Relaxed structures: amorphous Ti49Hf31Sr13Ta7 oxide

A learned potential made each cell by melting and quenching, and DFT then relaxed it at 0 K.

A cell of the glass, with its volume free (Hf11O66Sr5Ta2Ti17), relaxed in r2SCAN+rVV10:
101
Lattice="10.7234 0 0 0 10.7234 0 0 0 10.7234" pbc="T T T"
Ti 0.23 2.888 0.269
O 2.732 5.257 0.385
Ti 2.594 0.685 0.49
O 1.026 10.097 0.51
O 7.798 1.781 0.63
O 4.311 1.098 0.744
O 10.326 4.669 0.781
O 1.804 2.34 0.981
Sr 7.303 5.781 0.991
O 8.397 8.132 1.158
O 1.697 7.937 1.541
Sr 4.415 3.317 1.695
Sr 5.095 9.518 1.812
O 9.958 2.472 1.975
Ta 2.522 6.141 1.966
Ti 8.441 1.375 2.221
O 4.138 7.053 2.352
O 9.624 10.502 2.374
O 2.616 10.641 2.447
Hf 0.756 9.629 2.601
O 8.5 4.952 2.892
O 0.798 5.88 2.879
O 7.161 10.586 2.927
Hf 10.31 4.22 3.044
O 5.88 4.824 3.019
O 6.582 7.745 2.966
Hf 8.378 8.867 3.009
O 3.03 4.685 3.058
O 7.261 2.382 3.231
O 10.247 8.149 3.339
Ta 5.472 6.513 3.847
O 3.548 2.263 4
Ti 3.022 0.602 4.144
O 0.952 2.98 4.08
O 4.764 10.572 4.245
O 1.736 8.616 4.276
Hf 7.458 4.188 4.424
O 0.881 0.203 4.46
Ti 0.593 6.959 4.549
Hf 6.557 0.934 4.607
O 9.329 3.25 4.716
Hf 2.513 3.932 4.9
O 10.091 5.601 4.966
O 6.857 6.058 5.068
O 4.511 7.695 5.054
O 8.275 8.685 5.09
O 8.54 0.77 5.222
O 2.085 6.039 5.205
O 6.107 2.813 5.41
O 4.404 5.056 5.365
Hf 10.402 1.615 5.568
Ti 1.284 9.467 5.856
O 2.898 10.557 5.923
O 0.252 7.868 6.231
O 6.416 10.39 6.217
Hf 4.576 9.432 6.251
O 1.023 3.761 6.445
Ti 10.004 4.488 6.436
Ti 8.344 9.796 6.428
O 3.439 2.926 6.615
O 8.032 4.437 6.612
Ti 3.776 6.47 6.552
Ti 5.073 3.721 6.736
O 10.258 10.314 6.742
O 2.671 8.179 6.79
O 9.64 2.67 7.179
O 1.034 1.284 7.256
O 5.041 7.747 7.44
Sr 7.227 6.541 7.453
O 2.516 5.591 7.732
O 4.956 5.354 7.76
O 10.336 5.736 7.783
Hf 1.224 7.12 7.921
O 7.968 8.75 7.865
Ti 8.035 3.117 8.036
Hf 1.953 2.893 8.142
O 6.133 3.109 8.06
O 4.531 10.051 8.192
O 7.813 1.239 8.398
Ti 0.457 0.139 8.71
O 1.246 9.2 8.675
Ti 4.568 8.491 9.18
Sr 5.349 1.228 9.291
O 3.595 3.376 9.259
O 2.11 1.069 9.388
O 0.712 3.858 9.413
O 8.646 4.026 9.411
Ti 3.967 5.134 9.544
O 3.143 7.307 9.46
O 9.558 9.939 9.559
O 8.601 6.554 9.714
Ti 10.079 5.458 9.772
O 10.279 1.506 9.942
O 0.585 6.959 9.872
Ti 8.466 0.703 9.953
O 6.036 7.896 10.046
Hf 8.063 8.558 9.961
O 7.066 10.281 10.392
Ti 1.828 8.536 10.494
O 5.329 4.922 10.581
O 3.458 9.489 10.603

A cell of the glass, with its volume free (Hf11O65Sr4Ta2Ti17), relaxed in r2SCAN+rVV10:
99
Lattice="10.7638 0 0 0 10.7638 0 0 0 10.7638" pbc="T T T"
Ta 2.696 1.269 0.064
O 0.857 2.09 0.096
O 9.928 3.987 0.143
O 8.027 9.507 0.376
O 6.573 0.729 0.838
O 8.567 5.954 0.935
O 5.384 8.433 0.896
O 0.677 6.382 1.021
O 3.931 5.767 1.126
O 9.021 1.035 1.186
Hf 6.966 7.12 1.364
O 3.613 10.753 1.441
Ti 10.475 2.123 1.5
O 3.169 2.39 1.548
O 5.795 3.108 1.632
O 2.617 8.09 1.633
Ti 5.007 1.444 1.807
Ti 4.181 9.095 2.039
Ti 9.613 4.909 2.17
O 0.157 8.968 2.315
Hf 7.706 10.373 2.277
O 0.778 1.015 2.48
O 0.107 3.583 2.517
O 6.191 5.833 2.635
O 7.792 8.399 2.639
Ta 1.021 7.217 2.734
Ti 4.196 6.037 2.894
O 5.713 10.418 2.855
O 8.258 4.268 3.159
O 10.104 6.297 3.222
O 2.323 5.922 3.369
Hf 6.313 3.652 3.497
O 4.401 7.911 3.529
Ti 0.152 10.382 3.45
O 4.847 1.875 3.716
O 9.141 10.638 3.836
O 7.326 1.626 3.873
Sr 2.271 3.128 3.877
O 4.441 4.531 3.913
Sr 8.072 7.008 4.619
O 0.989 7.695 4.612
Ti 5.676 0.438 4.674
O 1.269 10.241 4.799
O 10.222 2.297 4.924
O 4.117 10.255 5.023
O 6.565 9.313 5.104
Ti 8.707 1.44 5.163
O 5.871 6.518 5.396
O 0.941 4.673 5.46
O 6.201 3.716 5.588
Hf 4.722 8.184 5.637
Ti 1.661 6.362 5.654
O 2.367 1.613 5.891
O 3.48 6.49 5.889
Ti 4.902 5.069 6.078
Ti 2.536 10.54 6.059
O 6.518 0.764 6.328
O 9.056 5.516 6.288
Hf 10.169 3.837 6.421
O 9.157 0.143 6.561
O 8.439 2.74 6.562
O 3.357 3.944 6.557
O 8.791 8.186 6.758
O 3.075 8.822 6.801
Hf 7.418 9.659 6.888
O 0.741 6.885 7.135
Ti 3.187 2.383 7.379
O 5.822 8.366 7.396
Ti 9.745 6.766 7.486
Hf 6.77 3.253 7.576
O 1.14 10.345 7.593
O 3.701 0.421 7.689
O 5.587 4.954 7.735
Ti 10.453 0.617 7.807
O 0.197 2.43 7.813
O 4.976 2.432 7.965
O 10.205 4.791 8.404
Ti 5.264 0.689 8.836
Hf 2.652 9.237 8.771
O 6.862 10.039 8.9
O 7.025 1.659 9.062
O 2.463 2.426 9.122
O 7.581 4.234 9.199
O 9.21 6.979 9.245
O 9.605 0.227 9.329
O 3.836 7.479 9.375
Hf 5.67 8.238 9.42
Hf 0.731 3.645 9.508
O 1.375 7.936 9.543
O 4.445 9.908 9.604
O 2.173 4.919 9.791
Ti 8.812 5.27 9.915
Sr 5.003 4.267 10.238
O 6.571 6.641 10.186
O 1.813 10.471 10.233
Ti 7.874 0.441 10.258
O 4.566 1.608 10.344
Hf 2.418 6.655 10.671
Sr 10.352 8.899 10.658

A cell of the glass, with its volume free (Hf10O66Sr4Ta4Ti16), relaxed in r2SCAN+rVV10:
100
Lattice="10.8214 0 0 0 10.8214 0 0 0 10.8214" pbc="T T T"
O 2.548 10.547 0.125
O 9.085 4.86 0.374
O 10.494 10.729 0.633
O 9.544 8.277 0.784
Hf 3.666 3.823 0.955
Ta 4.08 0.271 1.149
O 4.899 9.494 1.166
O 1.303 7.664 1.336
O 2.074 2.45 1.355
O 7.158 7.014 1.369
Ti 0.252 9.075 1.434
O 9.047 2.395 1.453
O 2.248 5.186 1.629
O 7.725 10.373 1.762
Ta 9.25 0.643 1.901
O 7.246 4.437 1.887
O 4.517 2.064 2.006
Sr 4.597 7.247 1.998
Ti 9.082 4.259 2.126
O 4.805 4.797 2.313
Ti 8.577 7.506 2.272
O 9.529 6.017 2.74
O 0.29 0.874 2.864
O 3.483 0.024 3.019
Ti 1.3 2.37 2.955
O 10.794 3.667 3.147
O 10.571 9.19 3.153
Ti 6.205 4.549 3.442
Sr 1.301 6.355 3.667
O 2.947 8.117 3.691
O 7.926 8.35 3.725
O 5.503 8.942 3.727
O 8.847 0.457 3.838
O 6.044 0.741 3.777
Ti 7.199 10.165 3.82
Ti 4.454 1.576 3.904
O 8.269 3.754 3.98
O 6.212 6.204 4.055
O 2.499 2.272 4.307
Ti 3.796 9.438 4.378
O 5.231 3.223 4.513
Ti 10.62 10.627 4.497
Ta 9.819 3.525 5.009
O 0.01 1.826 5.336
O 10.577 5.204 5.32
Hf 6.321 7.801 5.369
O 1.489 10.373 5.362
O 4.005 0.547 5.538
O 3.893 5.565 5.515
O 7.144 9.707 5.655
O 0.64 7.674 5.829
O 9.787 9.954 5.909
O 8.132 6.888 5.977
O 4.536 8.806 6.011
Ta 4.752 4.19 6.227
O 6.69 4.52 6.326
Ti 9.938 6.751 6.312
Hf 2.016 1.419 6.381
O 3.317 2.993 6.739
O 9.129 3.355 6.714
Hf 0.648 9.328 7.035
Hf 4.827 10.464 7.276
O 8.432 0.888 7.415
O 5.979 6.881 7.353
Ti 7.433 5.675 7.464
Ti 8.29 9.955 7.517
Ti 9.927 1.903 7.599
O 1.064 2.846 7.616
O 9.752 8.254 7.622
O 0.369 0.476 7.658
O 9.527 5.649 7.688
O 5.409 1.575 7.871
O 2.858 10.809 7.888
O 4.642 4.624 8.135
O 6.582 9.812 8.079
O 2.362 6.07 8.238
Hf 2.536 4.089 8.471
O 4.307 8.837 8.594
Hf 4.295 6.672 8.773
O 7.633 4.598 8.997
O 1.094 8.939 8.992
O 9.756 2.558 9.264
O 8.853 9.727 9.32
Hf 9.858 4.603 9.388
Ti 5.177 2.305 9.489
Ti 9.527 7.963 9.54
Ti 2.762 9.326 9.504
O 8.041 7.059 9.554
O 3.372 2.587 9.786
O 0.996 4.236 9.905
O 10.717 6.532 9.888
Sr 1.023 1.525 10.083
O 3.43 5.129 10.229
O 5.542 6.639 10.3
O 3.062 7.681 10.313
Sr 6.686 9.155 10.423
O 5.299 0.791 10.518
O 5.652 3.706 10.679
Hf 1.715 6.169 10.729
Hf 6.96 5.337 10.793

A cell of the glass, with its volume free (Hf11O66Sr5Ta2Ti17), relaxed in r2SCAN+rVV10:
101
Lattice="10.8742 0 0 0 10.8742 0 0 0 10.8742" pbc="T T T"
O 7.061 2.031 0.001
Ti 8.325 6.424 0.35
Sr 10.854 8.959 0.373
O 10.179 5.395 0.548
O 2.218 2.7 0.609
O 6.799 7.534 0.666
O 4.818 9.497 0.666
O 1.816 10.591 0.978
O 4.824 3.732 1.275
O 8.509 0.517 1.442
O 0.01 1.896 1.619
Sr 5.805 0.861 1.72
O 4.108 6.575 1.712
O 1.521 4.88 1.76
Ta 5.556 8.276 1.909
O 0.852 7.302 1.993
O 8.867 6.723 2.111
Ti 10.679 5.75 2.309
Ti 9.219 1.748 2.52
Ti 4.28 4.791 2.61
O 3.394 8.92 2.626
O 2.84 1.264 2.724
O 7.752 2.865 2.723
Hf 1.453 2.955 2.655
Ti 2.572 7.306 2.659
Ti 2.172 10.422 2.826
O 6.371 9.625 2.857
O 10.56 4.008 3.328
O 6.178 7.07 3.417
O 0.499 9.993 3.404
O 3.197 3.6 3.474
O 5.462 1.903 3.922
O 5.549 4.706 3.946
Hf 8.149 6.883 4.037
O 9.246 0.978 4.105
O 3.34 6.17 4.056
Ti 6.769 3.31 4.171
O 10.281 6.452 4.156
O 1.74 7.924 4.336
O 9.027 8.657 4.46
O 1.287 2.078 4.621
O 8.121 4.87 4.587
O 2.946 10.654 4.635
Hf 3.599 1.825 4.665
Ti 10.86 8.685 4.761
Hf 5.081 6.562 5.226
Hf 10.063 4.681 5.28
Sr 7.242 10.147 5.305
O 4.917 8.589 5.391
Hf 10.66 1.083 5.592
Ti 1.973 6.536 5.622
O 1.155 4.918 5.765
O 7.057 7.071 5.799
O 6.961 2.708 5.913
O 3.87 3.232 6.042
Ti 3.753 9.803 5.992
O 0.095 9.981 6.035
O 9.859 2.94 6.296
O 0.525 7.485 6.387
O 4.513 0.532 6.468
O 3.44 6.616 6.641
O 8.824 0.634 6.749
O 5.663 5.26 6.712
O 9.27 5.855 6.909
O 2.46 9.341 7.151
O 0.876 1.13 7.288
Ti 8.325 2.208 7.312
Hf 5.411 3.318 7.317
Ti 7.372 5.921 7.269
Sr 1.803 3.336 7.502
O 8.746 8.493 7.463
O 6.403 9.881 7.731
O 7.588 4.151 7.932
Ti 1.11 10.268 7.885
Hf 10.391 7.198 8.111
O 6.526 1.75 8.187
O 3.909 2.293 8.415
Hf 4.966 0.476 8.56
O 6.592 7.004 8.6
Ta 7.472 8.741 8.713
O 0.192 8.984 8.791
O 0.608 5.828 9.018
O 4.214 9.539 9.009
Sr 3.897 6.883 9.108
O 8.807 2.267 9.152
O 1.979 0.197 9.44
O 5.513 4.002 9.361
O 0.549 2.837 9.669
O 2.888 4.637 9.735
Ti 7.267 3.448 9.761
O 9.041 7.45 9.859
O 7.784 10.102 10.037
O 10.315 0.387 10.378
Ti 8.511 0.825 10.445
Hf 3.994 3.025 10.418
O 4.472 1.014 10.496
Hf 1.044 4.558 10.544
O 2.441 8.252 10.597
Ti 3.215 9.811 10.565
Ti 0.989 1.315 10.669
O 7.666 4.826 10.84

A cell of the glass, with its volume free (Hf11O65Sr4Ta2Ti17), relaxed in r2SCAN+rVV10:
99
Lattice="10.8224 0 0 0 10.8224 0 0 0 10.8224" pbc="T T T"
O 3.931 2.241 0.067
Ti 5.089 0.725 0.204
Sr 3.937 4.986 0.227
Sr 7.84 6.433 0.315
O 3.169 7.802 0.42
O 4.258 9.959 0.533
O 1.532 5.88 0.719
Ti 6.945 2.9 0.868
O 6.693 8.992 0.935
Hf 1.954 2.16 1.131
Ti 4.926 8.165 1.147
O 9.103 9.004 1.347
O 0.405 3.511 1.373
O 8.506 2.482 1.531
O 6.321 4.505 1.473
O 1.379 9.08 1.517
O 5.689 1.795 1.755
O 0.344 1.102 1.995
Ti 2.169 7.246 1.956
O 3.08 3.518 2.147
O 4.153 6.537 2.243
Ti 10.604 8.767 2.378
O 2.912 0.905 2.603
O 7.353 6.789 2.69
Hf 10.012 2.663 2.789
O 0.485 7.099 2.813
O 7.883 0.114 2.892
Hf 7.498 8.971 2.909
O 9.495 4.654 3.039
O 5.392 8.841 3.097
Hf 4.324 2.446 3.228
Hf 5.7 5.698 3.363
Ti 1.355 0.445 3.563
O 2.711 8.347 3.556
O 0.021 9.954 3.698
O 9.192 8.047 3.796
O 5.213 3.99 4.039
Ta 8.922 6.113 3.99
O 0.798 2.118 4.188
O 5.677 1.175 4.417
Ti 7.431 0.693 4.522
O 8.699 2.207 4.483
Ta 4.181 8.535 4.657
O 7.342 5.58 4.895
O 4.908 6.872 4.891
O 7.29 9.614 4.933
O 3.391 2.228 5.099
O 1.879 10.812 5.325
O 10.016 6.01 5.497
Sr 0.424 8.32 5.479
Ti 4.613 1.174 6.027
O 4.599 10.025 5.952
Hf 1.54 1.993 6.15
O 10.806 3.466 6.239
O 2.874 8.237 6.201
O 10.418 0.984 6.29
Ti 9.203 2.469 6.271
O 1.935 5.554 6.326
O 7.682 0.739 6.498
Ti 7.692 9.405 6.8
O 8.287 4.036 6.882
Ti 7.115 5.699 6.875
O 7.109 7.626 6.881
Ti 0.276 5.326 6.961
O 5.393 5.346 7.032
O 5.598 2.152 7.108
O 9.424 9.355 7.072
Ti 2.707 9.798 7.129
Ti 3.492 5.029 7.233
O 3.129 0.859 7.284
O 2.898 3.339 7.541
O 10.799 7.046 7.656
O 0.941 9.838 7.804
Ti 10.504 0.514 8.091
O 0.998 1.703 8.245
O 8.993 1.984 8.283
Hf 6.847 1.302 8.464
Sr 5.14 7.66 8.477
O 7.045 10.023 8.516
O 10.774 4.574 8.649
O 7.616 5.653 8.68
O 3.434 5.825 8.745
Ti 10.308 8.428 8.713
O 3.378 9.289 8.732
Hf 8.746 4.028 8.962
Hf 2.96 1.94 9.076
O 4.899 0.913 9.18
O 8.693 8.095 9.563
O 9.809 10.479 9.591
O 7.055 3.087 9.759
O 0.716 8.276 9.967
O 1.906 3.427 10.204
O 2.007 0.634 10.423
Hf 2.246 9.448 10.441
Hf 8.132 9.797 10.484
O 6.982 0.716 10.594
Ti 0.522 4.632 10.706
O 9.45 4.722 10.727
O 5.526 7.008 10.752

A cell of the glass, with its volume free (Hf10O64Sr5Ta2Ti17), relaxed in r2SCAN+rVV10:
98
Lattice="10.796 0 0 0 10.796 0 0 0 10.796" pbc="T T T"
O 4.53 4.306 0.103
O 5.912 7.065 0.199
O 0.361 5.26 0.317
Ti 6.603 1.789 0.41
Hf 3.179 2.94 0.386
O 4.82 1.639 0.458
O 0.966 2.57 0.646
O 0.324 7.779 0.73
Ti 5.971 5.203 0.757
O 8.562 8.228 0.807
Hf 9.553 6.427 0.852
O 4.82 9.524 0.893
O 9.929 10.614 1.239
O 6.879 3.44 1.33
Ta 4.293 7.836 1.351
O 7.736 5.695 1.647
O 7.087 0.711 1.749
O 1.672 0.462 1.9
Hf 1 9.271 2.006
O 4.862 5.985 2.139
O 2.884 2.889 2.332
O 2.756 8.396 2.338
O 9.645 2.718 2.364
Sr 4.168 0.477 2.648
Hf 8.851 0.815 2.705
Hf 0.919 2.303 2.75
O 9.88 5.472 2.81
Hf 8.242 4.107 2.927
O 10.243 8.443 3.059
Sr 7.874 7.931 3.215
O 5.327 8.144 3.497
O 10.611 0.902 3.833
O 7.464 2.316 3.819
O 1.056 3.801 4.124
O 8.384 10.272 4.113
Hf 5.058 6.109 4.159
O 6.915 5.297 4.269
O 1.404 9.588 4.271
O 2.235 1.486 4.491
O 4.63 2.547 4.47
O 3.488 5.074 4.545
Ti 0.004 5.403 4.484
O 1.193 6.772 4.498
O 5.607 0.057 4.613
Ti 0.058 8.194 4.702
Ti 2.978 3.387 4.837
Ti 6.201 1.827 5.015
O 9.142 4.155 5.039
O 9.557 6.937 5.149
Ti 5.36 9.075 5.222
Ta 1.021 0.344 5.31
O 5.087 7.132 5.842
Ti 8.31 10.265 5.948
O 7.101 8.964 6.04
Ti 7.522 4.699 6.069
O 10.22 9.547 6.072
O 3.907 9.274 6.192
O 7.439 1.102 6.337
O 10.476 1.539 6.308
O 6.247 3.487 6.286
O 0.408 4.952 6.368
Ti 10.246 3.323 6.645
O 2.717 3.424 6.611
O 1.508 10.784 7.133
O 7.328 6.007 7.309
Ti 3.83 7.636 7.288
O 8.631 3.757 7.497
O 3.354 5.814 7.604
Sr 9.621 7.109 7.592
Ti 1.811 4.831 7.818
O 8.784 10.641 7.876
Ti 10.669 10.503 7.963
O 5.458 0.841 8.09
O 2.501 8.448 8.247
Ti 7.152 1.039 8.312
O 0.264 3.43 8.271
Sr 4.743 3.574 8.267
O 5.133 8.026 8.45
O 0.856 6.212 8.62
O 7.985 8.453 9.004
O 10.592 8.929 8.985
Hf 6.705 7.034 9.118
O 6.96 2.62 9.318
Ti 8.171 4.201 9.269
Sr 4.051 10.167 9.392
O 10.578 0.634 9.549
O 2.285 3.997 9.527
O 6.499 5.022 9.652
O 8.825 5.962 9.748
Hf 1.489 7.716 9.819
O 2.624 1.305 9.967
O 7.446 0.27 10.062
Ti 0.352 3.795 10.175
O 9.313 3.387 10.343
Hf 8.948 9.68 10.286
O 3.204 7.274 10.73
O 1.718 9.68 10.738
Ti 1.187 0.635 10.774
